Relaxed structures from a DFT study of a vacancy of Mo beside a vacancy of S in free-standing monolayer 2H-MoS2

They can include metastable forms and reference structures, such as a clean host or a free molecule. Learned potentials proposed many of the starting structures, and made any amorphous part.

A slab (Mo80S161, charge -1, net moment 1 μB), relaxed in r2SCAN+rVV10:
241
Lattice="28.5506 0 0 -14.2753 24.7256 0 0 0 19" pbc="T T F"
S 3.148 1.82 7.943
S 6.349 1.837 7.948
S 9.523 1.834 7.949
S 12.692 1.834 7.949
S 15.859 1.834 7.949
S 19.027 1.834 7.949
S 22.202 1.837 7.947
S 25.403 1.82 7.942
S -1.586 4.53 7.942
S 1.586 4.53 7.942
S 4.763 4.581 7.949
S 7.936 4.582 7.948
S 11.106 4.584 7.95
S 17.444 4.584 7.949
S 20.615 4.582 7.947
S 23.788 4.581 7.948
S -3.173 7.319 7.939
S 0 7.297 7.947
S 3.173 7.319 7.939
S 6.347 7.327 7.946
S 9.52 7.332 7.949
S 15.86 7.334 7.95
S 19.031 7.332 7.949
S 22.203 7.327 7.946
S -4.758 10.069 7.944
S -1.585 10.059 7.943
S 1.585 10.059 7.943
S 4.758 10.069 7.945
S 7.933 10.077 7.947
S 11.105 10.083 7.949
S 14.275 10.085 7.95
S 17.446 10.083 7.949
S 20.618 10.077 7.947
S -6.342 12.818 7.946
S -3.17 12.811 7.944
S 0 12.809 7.943
S 3.17 12.811 7.944
S 6.342 12.817 7.946
S 9.518 12.829 7.948
S 12.69 12.836 7.948
S 15.86 12.836 7.948
S 19.032 12.829 7.948
S -7.924 15.565 7.945
S -4.751 15.559 7.945
S -1.583 15.557 7.944
S 1.583 15.557 7.944
S 4.751 15.559 7.945
S 7.923 15.565 7.945
S 11.105 15.585 7.948
S 14.275 15.592 7.948
S 17.446 15.585 7.948
S -9.497 18.311 7.944
S -6.327 18.306 7.944
S -3.163 18.304 7.945
S 0 18.304 7.945
S 3.162 18.304 7.945
S 6.327 18.306 7.944
S 9.497 18.311 7.944
S 12.694 18.352 7.947
S 15.856 18.352 7.947
S -11.049 21.051 7.946
S -7.892 21.051 7.941
S -4.737 21.053 7.945
S -1.579 21.054 7.946
S 1.579 21.054 7.946
S 4.737 21.053 7.945
S 7.892 21.051 7.94
S 11.049 21.051 7.946
S -12.576 23.788 7.944
S -9.453 23.801 7.943
S -6.312 23.804 7.944
S -3.158 23.806 7.947
S 0 23.807 7.947
S 3.158 23.806 7.946
S 6.312 23.804 7.943
S 9.454 23.801 7.943
S 12.577 23.788 7.945
S 14.275 4.584 7.95
S 12.69 7.334 7.95
S 14.275 21.165 7.97
Mo 9.537 -0.002 9.503
Mo 12.695 -0.001 9.504
Mo 15.856 -0.001 9.504
Mo 19.014 -0.002 9.503
S 0 1.108 9.494
Mo 1.593 2.733 9.497
Mo 26.957 2.733 9.497
Mo 4.756 2.75 9.501
Mo 7.935 2.751 9.503
Mo 11.107 2.751 9.505
Mo 14.275 2.751 9.505
Mo 17.444 2.751 9.504
Mo 20.615 2.751 9.502
Mo 23.794 2.75 9.5
Mo -3.176 5.497 9.498
Mo 0 5.453 9.496
Mo 3.176 5.497 9.498
Mo 6.349 5.497 9.502
Mo 9.52 5.5 9.504
Mo 12.69 5.501 9.505
Mo 15.86 5.501 9.505
Mo 19.031 5.5 9.504
Mo 22.202 5.497 9.502
Mo -4.756 8.238 9.499
Mo -1.586 8.226 9.497
Mo 1.586 8.226 9.497
Mo 4.756 8.238 9.5
Mo 7.932 8.246 9.503
Mo 20.619 8.246 9.502
Mo 11.104 8.25 9.505
Mo 14.275 8.252 9.505
Mo 17.446 8.25 9.504
Mo -6.343 10.987 9.501
Mo -3.17 10.98 9.499
Mo 0 10.976 9.498
Mo 3.17 10.98 9.499
Mo 6.343 10.987 9.501
Mo 9.518 10.997 9.503
Mo 12.69 11.002 9.504
Mo 15.861 11.002 9.504
Mo 19.033 10.997 9.503
Mo -7.927 13.737 9.502
Mo -4.754 13.728 9.501
Mo -1.584 13.725 9.5
Mo 1.584 13.725 9.5
Mo 4.754 13.729 9.501
Mo 7.927 13.737 9.502
Mo 11.104 13.751 9.503
Mo 14.275 13.756 9.503
Mo 17.447 13.751 9.502
Mo -9.507 16.485 9.501
Mo -6.334 16.476 9.501
Mo -3.166 16.473 9.501
Mo 0 16.473 9.501
Mo 3.166 16.473 9.501
Mo 6.334 16.476 9.501
Mo 9.507 16.485 9.501
Mo 12.691 16.511 9.501
Mo 15.86 16.511 9.501
Mo -11.081 19.226 9.499
Mo -7.906 19.223 9.501
Mo -4.743 19.221 9.502
Mo -1.581 19.222 9.502
Mo 1.581 19.222 9.502
Mo 4.743 19.221 9.502
Mo 7.906 19.223 9.501
Mo 11.081 19.227 9.499
Mo 14.275 19.288 9.499
Mo -12.599 22.036 9.497
Mo -9.464 21.966 9.5
Mo -6.315 21.97 9.502
Mo -3.158 21.972 9.503
Mo 0 21.973 9.503
Mo 3.158 21.972 9.503
Mo 6.315 21.97 9.502
Mo 9.464 21.966 9.5
Mo 12.6 22.036 9.497
Mo -11.038 24.713 9.499
Mo -7.887 24.722 9.501
Mo 7.887 24.722 9.501
Mo 11.038 24.713 9.499
S 0 7.295 11.046
S 14.275 21.167 11.025
S -12.581 23.788 11.047
S 12.58 23.787 11.048
S 3.144 1.82 11.055
S 6.347 1.836 11.056
S 9.522 1.833 11.058
S 12.691 1.833 11.06
S 15.86 1.833 11.06
S 19.029 1.833 11.058
S 22.204 1.836 11.055
S 25.406 1.82 11.055
S -1.584 4.531 11.052
S 1.584 4.531 11.052
S 4.759 4.581 11.052
S 7.934 4.582 11.059
S 11.105 4.583 11.06
S 14.275 4.584 11.06
S 17.446 4.583 11.06
S 20.617 4.582 11.058
S 23.792 4.581 11.052
S -3.171 7.319 11.057
S 3.171 7.319 11.058
S 6.345 7.328 11.057
S 9.518 7.332 11.059
S 12.69 7.335 11.06
S 15.861 7.334 11.06
S 19.033 7.332 11.059
S 22.206 7.328 11.056
S -4.756 10.068 11.055
S -1.584 10.058 11.053
S 1.584 10.058 11.053
S 4.756 10.068 11.056
S 7.931 10.078 11.058
S 11.104 10.084 11.059
S 14.275 10.086 11.06
S 17.447 10.084 11.059
S 20.62 10.077 11.057
S -6.342 12.817 11.057
S -3.169 12.81 11.056
S 0 12.807 11.055
S 3.169 12.81 11.056
S 6.341 12.818 11.057
S 9.518 12.83 11.057
S 12.69 12.837 11.058
S 15.86 12.837 11.058
S 19.033 12.83 11.057
S -7.924 15.566 11.057
S -4.751 15.558 11.057
S -1.583 15.555 11.057
S 1.583 15.555 11.057
S 4.751 15.558 11.057
S 7.924 15.566 11.057
S 11.105 15.586 11.055
S 14.275 15.593 11.055
S 17.445 15.586 11.055
S -9.499 18.312 11.057
S -6.328 18.306 11.058
S -3.163 18.304 11.059
S 0 18.303 11.058
S 3.163 18.304 11.059
S 6.328 18.306 11.058
S 9.499 18.312 11.057
S 12.695 18.354 11.053
S 15.856 18.354 11.053
S -11.052 21.053 11.051
S -7.894 21.051 11.061
S -4.738 21.052 11.06
S -1.58 21.053 11.06
S 1.58 21.053 11.06
S 4.738 21.052 11.059
S 7.894 21.051 11.061
S 11.052 21.053 11.051
S -9.456 23.801 11.057
S -6.314 23.804 11.061
S -3.159 23.805 11.06
S 0 23.806 11.06
S 3.159 23.805 11.06
S 6.314 23.804 11.06
S 9.456 23.801 11.056

A slab (Mo35S71, charge -2), relaxed in rev-vdW-DF2:
106
Lattice="19.0201 0 0 -9.5101 16.4719 0 0 0 19" pbc="T T F"
S 3.182 1.826 7.914
S 6.352 1.835 7.935
S 9.509 1.834 7.935
S 12.667 1.835 7.933
S 15.838 1.826 7.912
S -1.587 4.486 7.949
S 4.766 4.586 7.939
S 7.93 4.591 7.933
S 11.09 4.591 7.932
S 14.254 4.586 7.938
S -3.164 7.3 7.927
S 0 7.265 7.94
S 3.164 7.3 7.927
S 6.346 7.342 7.935
S 12.674 7.342 7.934
S 9.51 7.353 7.935
S -1.576 10.034 7.931
S 1.576 10.033 7.93
S -4.739 10.056 7.932
S 4.739 10.055 7.932
S 7.932 10.117 7.936
S 11.088 10.117 7.937
S -6.283 12.806 7.929
S -3.139 12.79 7.928
S 0 12.784 7.929
S 3.139 12.789 7.926
S 6.283 12.806 7.927
S -4.693 15.548 7.927
S -1.566 15.542 7.926
S 1.564 15.542 7.925
S 4.692 15.548 7.924
S 1.587 4.486 7.95
S 9.51 12.947 7.969
S -7.824 15.561 7.957
S 7.825 15.561 7.955
Mo 3.267 0.024 9.501
Mo 15.752 0.024 9.498
S 0 1.056 9.504
Mo 1.63 2.654 9.501
Mo 17.39 2.654 9.5
Mo 4.769 2.753 9.501
Mo 7.93 2.757 9.5
Mo 11.09 2.756 9.499
Mo 14.251 2.753 9.499
Mo 0 5.424 9.5
Mo 3.171 5.482 9.501
Mo 6.35 5.509 9.5
Mo 9.51 5.514 9.499
Mo 12.67 5.509 9.499
Mo 15.849 5.481 9.499
Mo -4.743 8.23 9.499
Mo -1.581 8.204 9.5
Mo 1.581 8.204 9.5
Mo 4.743 8.23 9.499
Mo 7.928 8.274 9.499
Mo 11.092 8.274 9.499
Mo -6.316 10.983 9.5
Mo -3.149 10.962 9.5
Mo 0 10.953 9.499
Mo 3.149 10.962 9.499
Mo 6.316 10.983 9.499
Mo 9.51 11.057 9.499
Mo -4.703 13.713 9.5
Mo -1.568 13.709 9.5
Mo 1.568 13.709 9.499
Mo 4.703 13.713 9.498
Mo -7.812 13.802 9.499
Mo 7.812 13.802 9.498
Mo -3.127 16.462 9.5
Mo 0 16.464 9.499
Mo 3.126 16.462 9.498
S 9.51 12.947 11.028
S -7.825 15.56 11.043
S 7.824 15.561 11.041
S 3.182 1.826 11.088
S 6.353 1.835 11.066
S 9.51 1.834 11.063
S 12.667 1.835 11.064
S 15.838 1.825 11.086
S -1.587 4.487 11.05
S 1.587 4.488 11.051
S 4.766 4.586 11.062
S 7.931 4.591 11.066
S 11.09 4.591 11.065
S 14.254 4.586 11.06
S -3.164 7.3 11.072
S 0 7.266 11.06
S 3.164 7.301 11.073
S 6.346 7.342 11.064
S 12.674 7.342 11.064
S 9.51 7.353 11.063
S -1.576 10.034 11.068
S 1.577 10.034 11.068
S -4.739 10.056 11.067
S 4.739 10.056 11.066
S 7.932 10.117 11.061
S 11.088 10.117 11.062
S -6.284 12.806 11.07
S -3.139 12.789 11.072
S 0 12.784 11.069
S 3.14 12.79 11.07
S 6.284 12.807 11.069
S -4.692 15.548 11.074
S -1.565 15.542 11.073
S 1.565 15.542 11.072
S 4.692 15.548 11.072

A slab (Mo80S161, charge -2), relaxed in r2SCAN+rVV10:
241
Lattice="28.5506 0 0 -14.2753 24.7256 0 0 0 19" pbc="T T F"
S 3.191 1.825 7.927
S 22.182 1.833 7.948
S 25.36 1.825 7.925
S 20.608 4.583 7.95
S -3.17 7.307 7.943
S 3.17 7.307 7.944
S -1.583 10.047 7.949
S 1.583 10.047 7.95
S -3.168 12.803 7.949
S 0 12.799 7.949
S 3.168 12.803 7.949
S -1.582 15.549 7.948
S 1.582 15.549 7.948
S -7.921 15.567 7.95
S -4.749 15.554 7.949
S 4.748 15.554 7.948
S 7.921 15.567 7.949
S -9.493 18.317 7.948
S -6.322 18.303 7.947
S -3.159 18.298 7.948
S 0 18.297 7.948
S 3.159 18.298 7.947
S 6.321 18.303 7.946
S 9.494 18.317 7.947
S -4.729 21.047 7.948
S -1.577 21.048 7.948
S 1.576 21.048 7.948
S 4.729 21.047 7.946
S 7.881 21.05 7.941
S -11.037 21.062 7.945
S -7.881 21.05 7.943
S 11.038 21.062 7.944
S -9.437 23.803 7.941
S -6.299 23.799 7.945
S -3.152 23.801 7.949
S 3.151 23.801 7.948
S 6.299 23.799 7.942
S 9.438 23.803 7.939
S 6.369 1.833 7.951
S 9.533 1.831 7.953
S 12.695 1.832 7.953
S 15.855 1.832 7.952
S 19.018 1.831 7.951
S -1.592 4.494 7.959
S 1.592 4.493 7.96
S 4.771 4.583 7.954
S 7.942 4.583 7.952
S 11.109 4.585 7.954
S 14.275 4.586 7.954
S 17.441 4.585 7.953
S 23.779 4.583 7.952
S 0 7.274 7.954
S 6.348 7.328 7.951
S 9.521 7.335 7.954
S 12.691 7.339 7.955
S 15.86 7.339 7.954
S 19.029 7.335 7.953
S 22.202 7.329 7.95
S -4.756 10.063 7.95
S 4.756 10.062 7.951
S 7.932 10.079 7.952
S 11.105 10.089 7.954
S 14.275 10.092 7.954
S 17.445 10.089 7.953
S 20.618 10.08 7.952
S -6.341 12.816 7.951
S 6.34 12.816 7.95
S 9.518 12.835 7.952
S 12.691 12.846 7.953
S 15.86 12.846 7.953
S 19.032 12.835 7.952
S 11.106 15.596 7.951
S 14.275 15.606 7.952
S 17.445 15.596 7.952
S 12.695 18.372 7.951
S 15.856 18.372 7.952
S 14.276 21.204 7.981
S -12.568 23.807 7.958
S 0 23.802 7.95
S 12.572 23.807 7.959
Mo 3.278 0.02 9.5
Mo 25.273 0.02 9.499
S 0 1.096 9.494
Mo 1.642 2.664 9.5
Mo 4.779 2.75 9.503
Mo 23.771 2.75 9.501
Mo 26.909 2.664 9.497
Mo 7.948 2.75 9.507
Mo 11.113 2.75 9.508
Mo 14.275 2.751 9.509
Mo 17.437 2.751 9.507
Mo 20.602 2.75 9.504
Mo 0 5.427 9.5
Mo 3.177 5.486 9.503
Mo 6.357 5.499 9.506
Mo 9.524 5.502 9.508
Mo 12.692 5.504 9.509
Mo 15.859 5.505 9.509
Mo 19.026 5.502 9.507
Mo 22.194 5.499 9.505
Mo 25.374 5.486 9.502
Mo -4.753 8.232 9.504
Mo -1.585 8.212 9.502
Mo 1.585 8.212 9.503
Mo 4.753 8.232 9.505
Mo 7.933 8.249 9.507
Mo 20.617 8.249 9.507
Mo 11.105 8.255 9.509
Mo 14.275 8.258 9.509
Mo 17.445 8.255 9.508
Mo -6.341 10.986 9.506
Mo -3.167 10.972 9.504
Mo 0 10.966 9.504
Mo 3.167 10.972 9.505
Mo 6.341 10.986 9.506
Mo 9.517 11.002 9.507
Mo 12.69 11.011 9.508
Mo 15.861 11.01 9.508
Mo 19.033 11.002 9.507
Mo -7.925 13.739 9.506
Mo -4.751 13.724 9.505
Mo -1.583 13.718 9.505
Mo 1.583 13.718 9.505
Mo 4.751 13.724 9.505
Mo 7.925 13.739 9.506
Mo 11.104 13.76 9.506
Mo 14.275 13.767 9.506
Mo 17.447 13.76 9.506
Mo -9.504 16.49 9.505
Mo -6.33 16.474 9.505
Mo -3.163 16.468 9.505
Mo 0 16.466 9.505
Mo 3.163 16.468 9.505
Mo 6.33 16.475 9.504
Mo 9.504 16.49 9.504
Mo 12.69 16.527 9.504
Mo 15.86 16.527 9.504
Mo -11.074 19.238 9.502
Mo -7.899 19.223 9.504
Mo -4.737 19.216 9.505
Mo -1.579 19.215 9.506
Mo 1.579 19.215 9.505
Mo 4.737 19.216 9.504
Mo 7.898 19.223 9.502
Mo 11.074 19.238 9.501
Mo 14.275 19.313 9.501
Mo -9.45 21.969 9.502
Mo -6.303 21.967 9.505
Mo -3.152 21.967 9.506
Mo 0 21.967 9.506
Mo 3.152 21.967 9.505
Mo 6.303 21.967 9.502
Mo 9.45 21.969 9.5
Mo -12.573 22.062 9.499
Mo 12.573 22.062 9.498
Mo -7.87 24.716 9.504
Mo -4.729 24.719 9.507
Mo -1.577 24.722 9.508
Mo 1.577 24.722 9.507
Mo 4.729 24.719 9.504
Mo 7.87 24.716 9.501
S -1.59 4.49 11.04
S 1.59 4.491 11.041
S 0 7.271 11.049
S 14.275 21.207 11.018
S -12.573 23.808 11.036
S 12.57 23.807 11.037
S 3.187 1.823 11.075
S 6.366 1.832 11.059
S 9.531 1.83 11.062
S 12.694 1.831 11.064
S 15.857 1.831 11.063
S 19.02 1.83 11.06
S 22.185 1.832 11.056
S 25.364 1.824 11.073
S 4.768 4.581 11.054
S 7.94 4.582 11.063
S 11.108 4.584 11.064
S 14.276 4.586 11.064
S 17.442 4.584 11.063
S 20.61 4.582 11.061
S 23.782 4.581 11.053
S -3.168 7.306 11.063
S 3.168 7.306 11.063
S 6.346 7.328 11.061
S 9.52 7.335 11.063
S 12.691 7.339 11.064
S 15.86 7.339 11.064
S 19.031 7.335 11.062
S 22.204 7.328 11.06
S -1.583 10.045 11.058
S 1.582 10.045 11.058
S -4.754 10.062 11.06
S 4.754 10.062 11.06
S 7.931 10.08 11.062
S 11.105 10.09 11.063
S 14.275 10.093 11.063
S 17.446 10.09 11.062
S 20.619 10.08 11.062
S -6.34 12.816 11.061
S -3.167 12.803 11.061
S 0 12.798 11.06
S 3.167 12.803 11.061
S 6.34 12.816 11.061
S 9.518 12.836 11.06
S 12.69 12.848 11.061
S 15.86 12.848 11.061
S 19.032 12.836 11.061
S -1.582 15.548 11.061
S 1.582 15.548 11.061
S -7.922 15.568 11.061
S -4.749 15.554 11.061
S 4.749 15.555 11.061
S 7.922 15.569 11.06
S 11.106 15.598 11.057
S 14.275 15.609 11.057
S 17.445 15.598 11.058
S -9.495 18.319 11.059
S -6.323 18.304 11.062
S -3.159 18.298 11.063
S 0 18.296 11.062
S 3.16 18.298 11.062
S 6.323 18.304 11.061
S 9.495 18.319 11.058
S 12.695 18.375 11.053
S 15.855 18.374 11.053
S -4.731 21.047 11.063
S -1.577 21.047 11.064
S 1.577 21.047 11.063
S 4.731 21.048 11.061
S -11.04 21.064 11.057
S -7.884 21.051 11.064
S 7.884 21.051 11.062
S 11.039 21.064 11.055
S -9.44 23.803 11.063
S -6.302 23.799 11.065
S -3.153 23.8 11.064
S 0 23.801 11.064
S 3.154 23.8 11.063
S 6.302 23.799 11.063
S 9.44 23.803 11.06
